Relaxed structures: amorphous SiO2/HfO2 with an oxide layer of 75% Zr and 25% V

Each slab has the added oxide between SiO2 below and HfO2 above. Learned potentials melted, quenched and relaxed it. DFT then relaxed only its middle, for up to 12 steps.

A slab (Hf24O113Si24V2Zr6), relaxed in r2SCAN:
169
Lattice="10.5 0 0 0 10.5 0 0 0 30" pbc="T T F"
O 2.996 5.014 5.305
O 5.246 6.572 5.646
O 5.366 3.873 5.706
Si 4.455 5.193 6.008
O 7.318 8.254 6.24
O 0.257 4.085 6.269
O 7.016 1.911 6.445
Si 1.819 4.564 6.373
O 10.146 8.079 6.595
Si 5.887 7.631 6.731
O 3.101 0.407 6.826
O 2.465 3.141 6.894
Si 5.922 2.995 6.966
O 1.563 6.036 7.036
O 4.772 8.794 6.983
Si 8.675 8.676 7.078
O 8.685 10.321 7.127
O 2.119 8.527 7.412
Si 8.118 1.306 7.479
Si 0.922 7.451 7.475
Si 3.167 1.871 7.574
O 9.255 2.443 7.59
Si 3.418 9.474 7.559
O 4.739 2.2 7.722
Si 10.026 3.853 7.723
O 4.248 5.209 7.666
O 6.521 4.073 8.057
O 9.201 5.213 8.123
O 6.17 6.789 8.104
O 8.483 7.932 8.504
Si 5.619 5.339 8.576
O 7.323 1.287 8.893
O 0.644 3.569 8.877
O 2.486 1.594 9.03
Si 9.276 6.598 9.022
O 0.328 7.123 8.969
O 3.622 9.763 9.162
O 5.144 5.063 10.045
Si 2.988 0.421 10.066
Si 7.965 1.872 10.314
O 9.302 2.86 10.468
Si 0.319 3.538 10.489
O 8.472 6.354 10.452
O 6.771 2.74 10.949
O 4.183 0.963 11.017
O 1.836 10.239 10.969
O 8.255 0.497 11.096
O 0.685 5.028 11.108
O 1.485 7.577 11.427
O 1.239 2.613 11.5
Si 4.845 5.456 11.565
O 3.283 5.776 11.745
O 5.978 6.602 11.799
Si 7.591 6.881 11.752
O 10.128 9.316 11.824
O 7.706 8.487 11.915
Si 1.214 9.087 11.947
Si 1.683 6.066 11.963
Si 8.64 9.79 12.066
Si 6.268 2.994 12.456
O 5.139 4.153 12.486
Si 4.461 0.664 12.582
O 5.685 1.611 13.043
O 8.169 6.082 13.042
O 4.494 9.658 13.095
V 1.673 2.265 13.186
O 3.05 1.225 13.295
O 7.523 3.471 13.337
O 1.359 5.983 13.547
O 1.696 9.25 13.461
O 8.487 10.455 13.554
O 0.41 1.542 13.977
Si 8.167 4.787 14.011
O 2.086 3.524 14.239
O 9.696 4.412 14.338
Zr 3.196 9.599 14.742
Zr 0.822 4.941 15.166
V 8.199 10.43 15.246
O 4.615 0.454 15.432
O 7.449 5.049 15.425
O 7.625 8.87 15.597
O 2.226 0.434 15.837
O 7.197 1.156 15.794
O 2.814 8.018 16.027
Zr 0.695 1.428 16.143
O 9.578 0.224 16.202
O 0.591 6.47 16.554
O 0.453 3.372 16.69
Zr 5.479 1.114 16.932
Si 1.568 7.764 16.994
Hf 7.117 4.912 17.329
O 5.787 6.5 17.253
O 0.62 9.029 17.292
O 5.887 3.244 17.398
Hf 7.091 8.138 17.386
O 5.662 9.621 17.546
O 8.443 6.63 17.775
O 0.976 1.258 18.26
O 1.826 7.153 18.512
O 8.274 9.286 18.543
O 8.692 4.225 18.589
O 3.845 1.445 18.674
Hf 10.271 6.379 18.793
Zr 10.253 10.063 18.815
O 9.05 1.338 18.89
Hf 10.405 2.912 18.916
O 3.687 4.692 18.937
O 0.802 4.72 19.034
O 6.224 1.134 19.105
Hf 4.717 6.476 19.059
O 3.848 8.317 19.212
Zr 5.139 3.067 19.382
O 6.248 5.048 19.411
O 6.36 7.819 19.511
Hf 5.316 9.745 19.582
O 10.204 8.15 19.717
O 1.463 9.97 20.139
Hf 2.587 1.179 20.253
O 1.343 2.776 20.411
Hf 8.189 8.371 20.443
Hf 7.784 1.185 20.463
Hf 7.895 4.509 20.509
Hf 2.319 4.677 20.48
Hf 2.19 8.053 20.451
O 8.814 6.342 20.709
O 6.633 2.928 20.776
O 3.819 2.96 20.939
O 9.22 2.997 20.871
O 1.209 6.364 20.852
O 3.819 6.397 20.921
O 6.787 9.91 20.903
O 9.26 10.131 20.909
O 3.946 10.234 20.963
O 2.728 1.24 22.581
O 7.979 1.24 22.57
O 2.729 4.719 22.579
O 7.979 4.718 22.571
O 2.741 8.229 22.576
O 7.992 8.229 22.566
O 0.009 1.231 22.776
O 5.257 1.23 22.775
O 0.009 4.724 22.777
O 5.258 4.724 22.775
O 0.019 8.227 22.767
O 5.268 8.228 22.763
Hf 4.14 2.978 23.067
Hf 9.392 2.977 23.06
Hf 4.153 6.477 23.057
Hf 9.405 6.475 23.053
Hf 4.152 9.978 23.059
Hf 9.405 9.977 23.051
Hf 1.482 1.228 24.167
Hf 6.735 1.229 24.159
Hf 1.484 4.724 24.166
Hf 6.736 4.724 24.159
Hf 1.49 8.226 24.16
Hf 6.742 8.227 24.151
O 2.778 2.979 24.548
O 8.029 2.978 24.539
O 2.787 6.476 24.53
O 8.037 6.476 24.522
O 2.786 9.979 24.531
O 8.037 9.98 24.52
O 0.335 2.977 24.589
O 5.587 2.978 24.588
O 0.345 6.48 24.584
O 5.597 6.482 24.58
O 0.345 9.974 24.583
O 5.598 9.975 24.581

A slab (Hf24O113Si24V2Zr6), relaxed in r2SCAN:
169
Lattice="10.5 0 0 0 10.5 0 0 0 30" pbc="T T F"
O 10.183 8.895 5.421
O 0.717 1.18 5.644
O 9.416 6.224 5.692
O 10.373 3.712 5.77
O 7.665 4.291 6.041
O 4.187 0.811 6.138
Si 0.645 10.102 6.116
O 5.076 3.48 6.184
Si 9.2 7.764 6.187
O 7.568 8.087 6.24
O 2.51 2.918 6.32
Si 9.216 4.729 6.345
O 2.205 9.547 6.271
Si 0.905 2.618 6.446
O 4.89 8.663 6.594
Si 3.995 2.358 6.713
Si 6.223 4.49 6.789
O 5.842 6.102 6.751
Si 3.746 9.859 6.812
Si 6.169 7.696 7.049
O 10.27 10.38 7.449
O 9.73 7.758 7.721
O 9.373 4.705 7.976
O 0.59 2.769 8.066
O 4.166 2.169 8.333
O 6.368 3.982 8.317
O 3.679 10.112 8.432
Si 9.988 9.17 8.463
O 6.127 0.39 8.614
O 6.428 7.874 8.673
Si 10.389 3.931 8.988
Si 4.596 0.791 9.095
O 0.977 9.071 9.083
O 8.571 9.499 9.14
Si 7.212 10.22 9.697
O 0.638 5.17 9.752
Si 6.153 4.365 9.962
O 9.634 3.048 10.118
Si 6.953 7.478 10.154
O 6.289 5.978 10.307
O 7.764 1.021 10.434
O 4.651 3.978 10.547
Si 1.373 8.905 10.639
O 4.566 0.786 10.672
O 8.468 7.213 10.725
O 6.622 9.027 10.717
O 1.946 7.386 10.783
O 7.226 3.513 10.853
Si 8.428 2.385 10.986
Si 1.204 5.954 11.066
O 2.279 10.111 11.231
O 10.444 8.957 11.406
O 2.696 2.321 11.467
Si 3.28 0.817 11.65
Si 3.453 3.78 11.634
O 2.332 4.944 11.577
Si 9.438 7.761 11.925
O 10.49 6.415 12.179
O 9.058 1.825 12.38
O 3.941 0.583 13.103
O 8.705 8.487 13.127
O 6.858 0.087 13.232
O 3.961 3.844 13.162
Zr 9.059 0.13 13.521
V 5.375 10.487 13.949
O 0.302 9.875 14.247
O 2.047 5.447 14.339
O 5.036 8.854 14.281
O 7.149 4.403 14.394
Si 3.37 4.531 14.518
O 4.638 5.516 14.951
Zr 0.151 5.8 14.96
O 8.969 1.212 15.166
O 9.775 4.154 15.233
O 5.566 0.952 15.351
O 2.992 3.336 15.555
Si 1.088 9.672 15.634
O 2.259 0.298 15.738
V 6.33 4.861 15.659
O 9.332 7.099 15.775
Zr 4.712 7.57 15.847
O 1.702 8.083 15.76
O 6.514 6.755 16.054
O 5.482 3.454 16.279
Zr 9.042 2.676 16.452
Si 5.728 1.888 16.701
Hf 2.457 1.942 16.799
O 7.659 4.743 17.016
O 0.894 5.822 16.963
O 3.428 6.521 16.993
O 0.222 9.863 16.979
Si 1.942 7.099 17.094
O 4.429 9.055 17.071
O 7.252 1.824 17.188
O 0.555 2.72 17.153
Zr 8.193 6.925 17.309
O 4.376 1.409 17.505
O 1.787 8.025 18.431
O 6.698 8.058 18.486
O 2.567 3.119 18.614
Hf 0.657 4.225 18.637
O 2.245 0.434 18.744
O 9.176 3.25 18.68
O 9.235 8.365 18.699
O 9.169 5.799 18.808
Hf 4.099 9.946 18.753
O 5.76 5.673 18.937
O 9.264 0.47 18.99
O 5.754 3.207 18.981
Zr 0.445 9.734 18.965
O 5.928 0.183 19.112
Hf 7.47 4.393 19.214
O 2.267 5.492 19.153
Hf 4.089 4.47 19.355
Hf 7.673 9.674 19.356
O 4.087 8.29 19.979
O 0.621 3.085 20.319
Hf 5.867 7.169 20.295
Hf 2.326 1.839 20.39
Hf 5.811 1.812 20.443
Hf 9.343 1.932 20.392
Hf 2.224 7.082 20.374
Hf 9.381 7.1 20.438
O 0.565 8.371 20.564
O 7.593 3.019 20.683
O 0.601 0.594 20.815
O 4.008 0.564 20.77
O 3.995 3.091 20.779
O 7.559 5.777 20.808
O 7.595 8.35 20.836
O 7.596 0.57 20.915
O 0.487 5.852 20.86
O 4.091 5.882 20.878
O 2.308 1.722 22.515
O 5.807 1.719 22.516
O 9.313 1.724 22.517
O 2.306 6.971 22.514
O 5.811 6.968 22.512
O 9.318 6.973 22.515
O 2.304 4.444 22.712
O 5.807 4.441 22.709
O 9.308 4.444 22.709
O 2.309 9.694 22.715
O 5.808 9.691 22.709
O 9.31 9.694 22.714
Hf 0.559 0.309 23.002
Hf 4.057 0.308 23
Hf 7.557 0.306 23.001
Hf 0.557 5.561 22.998
Hf 4.055 5.556 22.994
Hf 7.556 5.556 22.996
Hf 2.304 2.971 24.101
Hf 5.804 2.97 24.101
Hf 9.307 2.973 24.101
Hf 2.308 8.22 24.101
Hf 5.808 8.218 24.099
Hf 9.311 8.222 24.103
O 0.557 1.679 24.474
O 4.056 1.674 24.474
O 7.553 1.675 24.472
O 0.553 4.122 24.527
O 4.056 4.116 24.522
O 7.556 4.117 24.523
O 0.558 6.928 24.474
O 4.059 6.923 24.468
O 7.558 6.925 24.468
O 0.56 9.37 24.531
O 4.06 9.364 24.526
O 7.556 9.366 24.526

A slab (Hf24O113Si24V2Zr6), relaxed in r2SCAN:
169
Lattice="10.5 0 0 0 10.5 0 0 0 29" pbc="T T F"
O 1.71 0.561 5
O 2.025 3.406 5.128
O 8.828 3.955 5.439
O 2.77 6.049 5.39
O 9.518 6.581 5.38
O 4.935 7.755 5.503
O 2.35 8.626 5.508
O 10.242 9.147 5.474
Si 1.447 2 5.721
O 10.325 1.927 5.844
Si 1.227 9.735 5.843
O 7.623 1.511 5.949
Si 3.375 7.465 5.958
Si 2.111 4.739 6.104
O 7.717 8.217 6.054
Si 8.882 2.516 6.216
Si 9.522 5.212 6.222
Si 9.323 7.994 6.162
Si 6.15 8.318 6.474
O 0.576 4.932 6.602
O 5.924 9.937 6.567
Si 6.875 0.625 7.115
O 2.175 1.933 7.178
O 3.033 4.495 7.399
O 1.116 10.161 7.433
O 8.635 5.38 7.59
O 3.365 7.484 7.584
O 9.944 7.774 7.668
O 8.842 2.826 7.813
O 5.944 7.46 7.854
O 8.086 10.448 7.96
O 5.98 1.523 8.107
Si 1.67 0.915 8.331
Si 8.258 4.146 8.565
Si 4.543 7.228 8.673
O 6.67 3.954 8.788
O 0.167 1.32 8.866
Si 3.449 4.463 8.931
Si 9.272 0.429 9.113
Si 5.811 2.658 9.241
Si 10.31 8.081 9.223
O 4.263 3.109 9.275
O 4.393 5.748 9.287
O 2.628 0.269 9.481
O 1.425 8.175 9.527
O 9.761 9.511 9.648
O 4.09 8.409 9.736
O 2.08 4.397 9.768
O 8.979 4.248 9.982
Si 2.65 9.103 10.074
O 9.492 7.039 10.166
O 8.669 1.101 10.46
O 6.252 2.143 10.698
O 6.903 7.16 11.299
Si 1.918 4.539 11.379
Si 8.554 7.077 11.509
O 0.536 1.551 11.603
Si 9.323 4.308 11.558
O 2.501 9.563 11.604
O 2.397 6.049 11.702
O 0.395 4.419 11.784
Zr 2.413 1.099 11.918
Si 9.446 1.477 11.853
Si 5.926 1.345 12.075
O 2.8 3.384 12.088
O 6.452 10.335 12.105
O 4.339 1.515 12.244
O 8.69 5.622 12.23
O 8.859 2.938 12.271
O 8.986 8.308 12.442
O 4.466 7.368 12.51
Si 5.965 6.731 12.605
O 5.711 5.128 12.692
Si 3.126 6.631 13.007
O 9.196 0.483 13.115
O 6.296 2.186 13.431
Zr 7.542 9.322 13.398
Zr 4.591 3.655 13.501
O 2.153 7.71 13.731
O 2.246 0.481 13.811
O 6.638 7.551 13.851
O 3.343 5.383 14.019
V 1.928 9.334 14.34
O 3.217 3.068 14.937
O 0.365 9.38 14.863
O 7.481 0.049 14.989
Zr 9.647 0.73 15.197
O 5.707 3.82 15.289
Hf 6.579 1.932 15.534
O 8.594 2.44 15.483
O 0.863 4.79 15.724
O 2.966 9.356 15.697
O 0.773 1.622 15.843
Hf 2.758 4.838 16.064
O 8.228 5.196 16.094
O 4.792 1.05 16.194
O 4.35 6.406 16.164
Hf 2.758 1.616 16.261
Zr 9.697 3.993 16.502
Hf 6.332 5.499 16.586
O 9.343 10.147 16.94
Zr 3.393 7.923 17.171
O 2.767 3.302 17.429
O 6.884 1.416 17.527
O 1.522 8.802 17.746
O 2.537 6.169 17.819
O 6.226 4.129 17.943
O 6.464 6.981 17.887
V 10.355 9.027 17.945
O 9.546 2.289 18.033
O 9.607 7.515 17.961
Hf 5.126 0.506 18.239
O 3.085 0.952 18.179
O 10.036 4.807 18.315
O 4.591 9.029 18.251
Hf 8.386 0.635 18.665
O 6.782 9.929 19.147
O 9.899 9.819 19.349
Hf 2.837 2.605 19.51
Hf 6.159 7.992 19.535
Hf 9.548 6.291 19.57
Hf 10.044 3.226 19.719
O 1.501 4.155 19.709
Hf 6.421 3.587 19.813
O 4.193 4.233 19.818
Hf 2.778 5.731 19.774
O 4.891 1.77 19.861
O 8.235 4.529 20.02
O 7.971 1.95 20.132
O 4.466 6.968 20.135
O 1.006 1.802 20.165
O 0.937 6.693 20.195
O 7.888 7.182 20.206
O 2.75 3.054 21.833
O 6.251 3.062 21.838
O 9.744 3.058 21.827
O 2.759 8.303 21.828
O 6.266 8.31 21.832
O 9.749 8.304 21.823
O 2.757 0.527 22.02
O 6.255 0.531 22.027
O 9.752 0.531 22.017
O 2.755 5.776 22.029
O 6.255 5.782 22.035
O 9.754 5.776 22.024
Hf 1.003 1.643 22.306
Hf 4.506 1.646 22.318
Hf 8.003 1.65 22.312
Hf 1.004 6.889 22.31
Hf 4.506 6.894 22.317
Hf 8.008 6.897 22.314
Hf 2.751 4.305 23.42
Hf 6.252 4.312 23.424
Hf 9.751 4.306 23.416
Hf 2.757 9.557 23.411
Hf 6.261 9.559 23.417
Hf 9.755 9.558 23.407
O 1.006 0.203 23.831
O 4.505 0.203 23.841
O 8.008 0.209 23.838
O 0.996 3.009 23.781
O 4.498 3.012 23.794
O 8.004 3.016 23.79
O 1.002 5.452 23.844
O 4.5 5.455 23.849
O 8.005 5.46 23.845
O 1.005 8.261 23.776
O 4.511 8.262 23.787
O 8.015 8.266 23.789

A slab (Hf24O113Si24V2Zr6), relaxed in r2SCAN:
169
Lattice="10.5 0 0 0 10.5 0 0 0 30" pbc="T T F"
O 8.546 9.016 5.423
O 9.991 1.163 5.62
O 8.214 6.169 5.653
O 1.482 3.083 6.049
O 9.409 3.753 6.066
O 6.736 4.058 6.249
Si 7.879 7.685 6.187
Si 9.007 10.452 6.175
O 2.165 5.665 6.332
O 6.249 7.796 6.342
O 7.59 0.715 6.392
Si 10.462 2.546 6.41
Si 8.198 4.75 6.496
O 3.49 7.952 6.636
O 4.088 3.887 6.669
Si 2.477 4.132 6.817
O 5.176 10.099 6.858
Si 4.969 8.501 7.08
Si 2.273 7.023 7.23
Si 5.566 3.624 7.298
O 0.841 7.789 7.28
Si 6.334 0.602 7.41
O 9.816 9.944 7.5
O 5.664 2.043 7.61
O 8.616 7.689 7.625
O 10.492 2.224 7.992
Si 10.016 8.405 8.001
O 8.33 4.993 8.113
O 2.137 4.033 8.402
O 5.89 4.426 8.697
O 4.992 8.235 8.669
O 6.987 0.029 8.775
O 2.608 6.528 8.755
Si 7.31 4.896 9.377
O 2.597 9.065 9.399
Si 10.396 1.671 9.481
Si 2.324 5.149 9.575
O 10.429 8.388 9.561
O 8.806 1.669 9.726
O 0.685 0.311 9.793
Si 4.106 8.759 9.912
Si 7.519 0.809 10.091
O 6.765 6.285 10.136
Si 1.16 9.316 10.119
O 6.245 1.732 10.467
O 0.578 2.684 10.495
O 3.533 4.684 10.569
O 0.997 5.209 10.555
O 4.636 10.14 10.565
O 7.942 4.124 10.657
O 3.643 2.067 10.959
O 4.403 7.566 10.957
Si 4.918 1.091 11.165
Si 5.896 7.01 11.313
O 8.016 10.384 11.302
Si 0.677 3.899 11.508
O 1.447 8.956 11.649
Si 3.48 3.511 11.706
O 6.746 8.275 11.866
Si 8.225 4.09 12.271
O 2.01 3.645 12.418
O 9.844 3.895 12.423
Si 7.931 9.2 12.383
O 5.61 6.134 12.642
O 9.316 8.41 12.558
O 5.349 1.066 12.732
O 4.67 3.571 12.79
O 7.277 2.951 12.977
O 8.021 5.475 13.091
Zr 0.615 8.505 13.339
Si 5.745 2.505 13.426
Si 6.671 5.975 13.862
O 7.708 9.91 13.877
O 1.657 6.887 14.136
O 0.951 10.227 14.139
O 6.907 7.33 14.73
O 6.132 4.815 14.825
O 5.474 2.248 14.997
V 2.757 6.445 15.387
O 9.812 8.487 15.42
V 8.595 9.769 15.38
O 3.287 4.88 15.507
O 4.13 7.403 15.45
O 9.383 0.658 15.74
O 3.081 0.631 15.818
Zr 1.206 0.522 15.925
Zr 5.903 7.892 16.381
Zr 5.271 4.247 16.503
Zr 4.869 1.099 16.619
O 5.109 9.645 16.612
O 9.789 5.87 16.661
O 7.603 9.384 16.736
O 1.077 2.4 16.837
O 1.87 6.734 16.912
O 3.821 2.796 17.151
O 6.43 2.853 17.244
Zr 10.427 4.05 17.186
Hf 10.437 7.608 17.187
O 6.175 5.983 17.275
O 1.046 9.519 17.387
O 8.983 3.525 18.188
O 8.824 7.974 18.541
O 6.121 0.798 18.636
Hf 2.504 2.732 18.615
O 1.305 4.425 18.628
O 3.522 0.747 18.658
O 8.724 0.748 18.712
O 3.959 4.742 18.663
O 6.159 8.052 18.667
O 3.312 8.067 18.844
Hf 2.471 6.157 18.928
Hf 7.433 2.511 19.011
Hf 7.362 9.726 18.964
Hf 7.236 6.295 19.108
Hf 2.1 9.84 19.126
O 0.68 7.122 19.166
O 1.141 1.342 19.401
O 6.764 4.426 19.381
Hf 4.774 0.896 20.316
Hf 9.905 0.894 20.324
Hf 4.715 8.059 20.335
Hf 4.973 4.371 20.403
Hf 9.822 7.931 20.396
O 0.585 9.569 20.396
O 5.91 2.525 20.536
O 3.392 2.763 20.544
O 5.778 6.337 20.511
O 5.922 9.695 20.544
O 8.529 6.405 20.703
O 8.56 9.614 20.711
O 8.652 2.414 20.753
O 3.22 6.208 20.777
O 3.354 9.736 20.812
O 4.504 0.919 22.436
O 9.756 0.922 22.444
O 4.503 4.423 22.437
O 9.753 4.425 22.444
O 4.505 7.922 22.436
O 9.755 7.921 22.443
O 1.976 0.927 22.635
O 7.228 0.929 22.635
O 1.974 4.426 22.633
O 7.227 4.428 22.636
O 1.977 7.926 22.634
O 7.229 7.928 22.637
Hf 3.09 2.677 22.92
Hf 8.342 2.678 22.927
Hf 3.091 6.176 22.921
Hf 8.343 6.177 22.929
Hf 3.092 9.676 22.921
Hf 8.344 9.677 22.928
Hf 0.508 0.926 24.027
Hf 5.755 0.925 24.021
Hf 0.508 4.426 24.026
Hf 5.755 4.426 24.021
Hf 0.508 7.926 24.026
Hf 5.755 7.926 24.022
O 1.653 2.677 24.448
O 4.46 2.675 24.391
O 6.901 2.677 24.449
O 9.712 2.678 24.4
O 1.655 6.175 24.447
O 4.462 6.178 24.392
O 6.902 6.176 24.449
O 9.713 6.178 24.403
O 1.654 9.677 24.447
O 4.462 9.674 24.394
O 6.902 9.679 24.448
O 9.714 9.674 24.401

A slab (Hf24O113Si24V2Zr6), relaxed in r2SCAN:
169
Lattice="10.5 0 0 0 10.5 0 0 0 30" pbc="T T F"
O 1.194 2.421 5.441
O 9.444 0.815 5.8
O 1.853 4.984 5.824
O 3.773 2.955 5.866
O 1.628 7.661 5.919
O 3.962 6.274 6.145
O 5.391 8.342 6.075
O 7.312 9.922 6.1
O 5.031 0.62 6.215
Si 2.246 3.444 6.159
O 1.341 10.381 6.22
Si 0.433 1.247 6.263
O 9.752 8.802 6.389
Si 2.404 6.354 6.514
O 6.418 5.698 6.646
Si 0.856 8.887 6.657
Si 5.823 9.786 6.688
Si 8.786 10.09 6.652
Si 4.861 2.137 6.773
O 6.269 3.005 6.785
Si 5.295 6.881 6.788
Si 6.443 4.4 7.638
O 0.125 1.775 7.766
O 2.088 3.343 7.758
O 2.34 6.485 8.143
O 4.353 1.982 8.324
O 1.108 8.76 8.255
O 5.719 9.681 8.317
O 8.699 10.322 8.268
O 5.27 7.155 8.39
O 5.158 4.375 8.634
Si 0.986 2.712 8.746
O 7.704 4.504 8.669
Si 1.553 7.498 9.156
Si 5.941 8.342 9.246
O 0.121 3.906 9.393
Si 4.445 3.169 9.456
O 7.549 8.414 9.475
O 0.346 6.614 9.743
Si 8.182 9.904 9.716
O 1.613 1.708 9.89
O 3.232 3.923 10.243
O 7.172 0.546 10.281
Si 7.717 4.638 10.311
O 2.482 8.059 10.349
Si 0.078 5.167 10.405
O 5.228 2.397 10.644
O 6.579 5.68 10.82
O 5.434 8.105 10.766
O 9.351 9.737 10.787
O 7.651 3.125 10.882
O 9.073 5.245 10.927
Si 6.682 1.849 11.104
Si 1.794 1.25 11.441
O 1.135 4.843 11.574
Si 2.573 4.107 11.729
Si 6.321 7.046 11.678
O 2.69 10.373 11.691
Si 2.312 8.742 11.814
O 0.35 0.889 12.095
O 0.736 8.739 12.21
Si 10.144 9.927 12.152
O 2.35 2.557 12.256
O 7.643 7.707 12.318
O 6.598 1.458 12.668
O 3.386 5.085 12.706
O 3.084 7.818 12.893
O 5.428 6.708 12.969
Si 3.896 6.474 13.422
O 9.217 9.861 13.513
O 6.045 4.059 13.717
V 5.806 2.39 13.98
O 4.17 1.925 14.239
Hf 7.762 8.209 14.236
O 1.05 10.141 14.748
O 6.269 9.151 14.898
O 3.939 6.309 15.006
Si 9.972 10.106 15.06
Zr 2.589 0.947 15.153
O 7.827 6.523 15.322
O 6.695 2.327 15.356
Zr 7.172 4.493 15.474
O 9.292 8.723 15.657
O 9.468 0.897 15.819
O 8.942 3.922 15.976
O 1.457 2.159 16.114
O 3.676 10.36 16.259
Hf 5.405 9.518 16.708
Zr 10.12 2.56 16.819
O 6.033 4.703 17.021
Hf 4.331 6.193 16.976
O 6.578 0.429 17.191
O 5.936 7.576 17.194
Zr 8.692 7.335 17.259
O 3.179 4.569 17.514
O 3.013 7.49 17.541
O 0.526 4.199 17.886
O 10.352 6.967 18.058
O 8.087 8.753 18.519
O 10.187 1.893 18.715
V 1.992 4.252 18.68
O 7.823 6.023 18.716
O 7.717 2.659 18.816
Hf 1.537 7.924 18.899
O 2.628 9.756 18.87
O 2.37 2.442 18.953
O 5.193 2.558 18.95
O 0.132 9.524 18.993
O 5.389 9.489 18.96
Hf 6.495 0.972 19.077
O 5.045 5.995 19.072
Hf 6.431 4.249 19.194
Zr 1.304 0.713 19.431
O 1.916 5.926 19.364
Zr 6.424 7.656 19.357
O 8.039 0.554 20.31
Hf 9.125 2.526 20.394
Hf 9.175 9.322 20.384
Hf 3.862 2.482 20.491
Hf 9.226 5.927 20.465
Hf 3.913 9.576 20.464
O 2.762 4.175 20.561
O 7.902 4.323 20.632
Hf 3.648 6.019 20.579
O 2.73 7.875 20.59
O 10.381 4.199 20.817
O 7.929 7.648 20.767
O 10.491 7.617 20.83
O 2.743 0.76 20.89
O 5.284 0.759 20.863
O 5.249 4.222 20.923
O 10.474 0.77 20.978
O 5.184 7.762 20.96
O 4.079 2.473 22.573
O 9.329 2.474 22.572
O 4.078 5.976 22.572
O 9.328 5.976 22.57
O 4.078 9.473 22.571
O 9.328 9.476 22.57
O 1.357 2.467 22.768
O 6.607 2.468 22.769
O 1.357 5.966 22.767
O 6.607 5.966 22.77
O 1.357 9.467 22.767
O 6.607 9.467 22.767
Hf 0.243 0.717 23.056
Hf 5.494 0.716 23.055
Hf 0.244 4.217 23.056
Hf 5.494 4.218 23.057
Hf 0.244 7.717 23.054
Hf 5.494 7.717 23.056
Hf 2.83 2.466 24.158
Hf 8.081 2.467 24.157
Hf 2.829 5.966 24.157
Hf 8.08 5.967 24.156
Hf 2.83 9.465 24.156
Hf 8.08 9.467 24.156
O 4.125 0.719 24.528
O 9.375 0.722 24.529
O 4.125 4.221 24.529
O 9.375 4.222 24.526
O 4.125 7.721 24.529
O 9.376 7.722 24.527
O 1.685 0.716 24.582
O 6.935 0.717 24.58
O 1.684 4.216 24.582
O 6.935 4.217 24.584
O 1.684 7.715 24.58
O 6.935 7.717 24.581
